Relaxed crystal structures

TaI2Cl3 (Pmmn), relaxed in r2SCAN+D4:
{"group": "Pmmn", "origin": 2, "cell": {"a": 8.037, "b": 8.397, "c": 6.773}, "sites": [["Ta", "2a", 0.25, 0.25, 0.1599], ["I", "4e", 0.25, 0.5189, 0.361], ["Cl", "2a", 0.25, 0.25, 0.825], ["Cl", "4f", 0.539, 0.25, 0.1567]]}

TaI4Br (Pmmn), relaxed in r2SCAN+D4:
{"group": "Pmmn", "origin": 2, "cell": {"a": 9.283, "b": 8.408, "c": 7.073}, "sites": [["Ta", "2a", 0.25, 0.25, 0.1628], ["I", "4e", 0.25, 0.5172, 0.3583], ["Br", "2a", 0.25, 0.25, 0.82], ["I", "4f", 0.5421, 0.25, 0.1562]]}

TaI4Br (I4), relaxed in r2SCAN+D4:
{"group": "I4", "cell": {"a": 8.886, "c": 6.354}, "sites": [["Ta", "2a", 0, 0, 0.1], ["Br", "2a", 0, 0, 0.4738], ["I", "8c", 0.2828, 0.0824, 0.0009]]}

TaIBr4 (C2/m), relaxed in r2SCAN+D4:
{"group": "C2/m", "cell": {"a": 6.706, "b": 19.408, "c": 6.652, "beta": 107.65}, "sites": [["Ta", "4g", 0, 0.1155, 0], ["I", "4i", 0.2353, 0, 0.2427], ["Br", "8j", 0.2368, 0.1931, 0.2453], ["Br", "8j", 0.2324, 0.1039, 0.776]]}

AuTaBr8 (P-1), relaxed in r2SCAN+D4:
{"group": "P-1", "cell": {"a": 6.572, "b": 9.789, "c": 11.977, "alpha": 107.33, "beta": 62.25, "gamma": 103.35}, "sites": [["Ta", "2i", 0.0654, 0.7851, 0.1822], ["Au", "2i", 0.9406, 0.1897, 0.3118], ["Br", "2i", 0.2911, 0.0587, 0.1928], ["Br", "2i", 0.7042, 0.9508, 0.313], ["Br", "2i", 0.1786, 0.4174, 0.309], ["Br", "2i", 0.5966, 0.3126, 0.4268], ["Br", "2i", 0.435, 0.6918, 0.0653], ["Br", "2i", 0.7912, 0.5738, 0.1982], ["Br", "2i", 0.0543, 0.8109, 0.3959], ["Br", "2i", 0.0656, 0.8146, 0.9834]]}

TaI4Br (C2/c), relaxed in r2SCAN+D4:
{"group": "C2/c", "cell": {"a": 13.395, "b": 7.358, "c": 10.668, "beta": 108.77}, "sites": [["Ta", "4e", 0, 0.167, 0.25], ["Br", "4e", 0, 0.8364, 0.25], ["I", "8f", 0.1078, 0.3578, 0.4577], ["I", "8f", 0.17, 0.1604, 0.1622]]}

HgTaBr7 (P1), relaxed in r2SCAN+D4:
{"group": "P1", "cell": {"a": 7.231, "b": 6.479, "c": 6.892, "alpha": 73.26, "beta": 94.04, "gamma": 87.73}, "sites": [["Ta", "1a", 0.974, 0.015, 0.005], ["Hg", "1a", 0.4259, 0.1918, 0.6684], ["Br", "1a", 0.694, 0.1502, 0.1137], ["Br", "1a", 0.3041, 0.8523, 0.8769], ["Br", "1a", 0.0441, 0.3715, 0.768], ["Br", "1a", 0.9738, 0.6361, 0.2038], ["Br", "1a", 0.19, 0.086, 0.2725], ["Br", "1a", 0.8162, 0.9272, 0.7047], ["Br", "1a", 0.5242, 0.5308, 0.4598]]}

HgTaI2Br5 (P1), relaxed in r2SCAN+D4:
{"group": "P1", "cell": {"a": 7.524, "b": 6.572, "c": 6.982, "alpha": 75.24, "beta": 94.41, "gamma": 86.9}, "sites": [["Ta", "1a", 0.974, 0.015, 0.005], ["Hg", "1a", 0.4353, 0.1712, 0.6713], ["Br", "1a", 0.7029, 0.1577, 0.1064], ["I", "1a", 0.3154, 0.8198, 0.8814], ["Br", "1a", 0.0425, 0.3495, 0.7661], ["Br", "1a", 0.9737, 0.6503, 0.2084], ["Br", "1a", 0.1817, 0.1002, 0.2633], ["Br", "1a", 0.8239, 0.9108, 0.7144], ["I", "1a", 0.5279, 0.5262, 0.4571]]}

TaI4Br (Cc), relaxed in r2SCAN+D4:
{"group": "Cc", "cell": {"a": 13.485, "b": 7.54, "c": 10.813, "beta": 110.31}, "sites": [["Ta", "4a", 0, 0.1792, 0.25], ["I", "4a", 0.0042, 0.8284, 0.2549], ["I", "4a", 0.1096, 0.361, 0.4603], ["I", "4a", 0.8882, 0.3603, 0.0395], ["Br", "4a", 0.1537, 0.1761, 0.1721], ["I", "4a", 0.8305, 0.1698, 0.3328]]}

TaI4Br (P4/n), relaxed in r2SCAN+D4:
{"group": "P4/n", "origin": 2, "cell": {"a": 8.879, "c": 6.365}, "sites": [["Ta", "2c", 0.25, 0.25, 0.3415], ["Br", "2c", 0.25, 0.25, 0.7146], ["I", "8g", 0.5329, 0.3329, 0.2424]]}
